Relaxed crystal structures

Li2BaPbO4 (I-42m), relaxed in PBE0:
{"group": "I-42m", "cell": {"a": 5.594, "c": 7.39}, "sites": [["Li", "4d", 0, 0.5, 0.25], ["Ba", "2a", 0, 0, 0], ["Pb", "2b", 0, 0, 0.5], ["O", "8i", 0.2085, 0.2085, 0.3327]]}

Li2PbMgO4 (Pmn21), relaxed in r2SCAN:
{"group": "Pmn2_1", "cell": {"a": 6.694, "b": 5.657, "c": 5.19}, "sites": [["Li", "4b", 0.2496, 0.3318, 0], ["Mg", "2a", 0, 0.1857, 0.5019], ["Pb", "2a", 0, 0.8237, 0.0017], ["O", "4b", 0.2579, 0.6587, 0.8777], ["O", "2a", 0, 0.1745, 0.8807], ["O", "2a", 0, 0.8456, 0.4051]]}

Li4BiInO6 (C2), relaxed in r2SCAN:
{"group": "C2", "cell": {"a": 5.416, "b": 9.358, "c": 5.285, "beta": 110.03}, "sites": [["Li", "2a", 0, 0, 0], ["Li", "2a", 0, 0.3102, 0], ["Li", "2a", 0, 0.6512, 0], ["Li", "2b", 0, 0.1552, 0.5], ["In", "2b", 0, 0.8225, 0.5], ["Bi", "2b", 0, 0.488, 0.5], ["O", "4c", 0.2353, 0.6511, 0.7452], ["O", "4c", 0.2411, 0.487, 0.262], ["O", "4c", 0.2541, 0.8298, 0.2581]]}
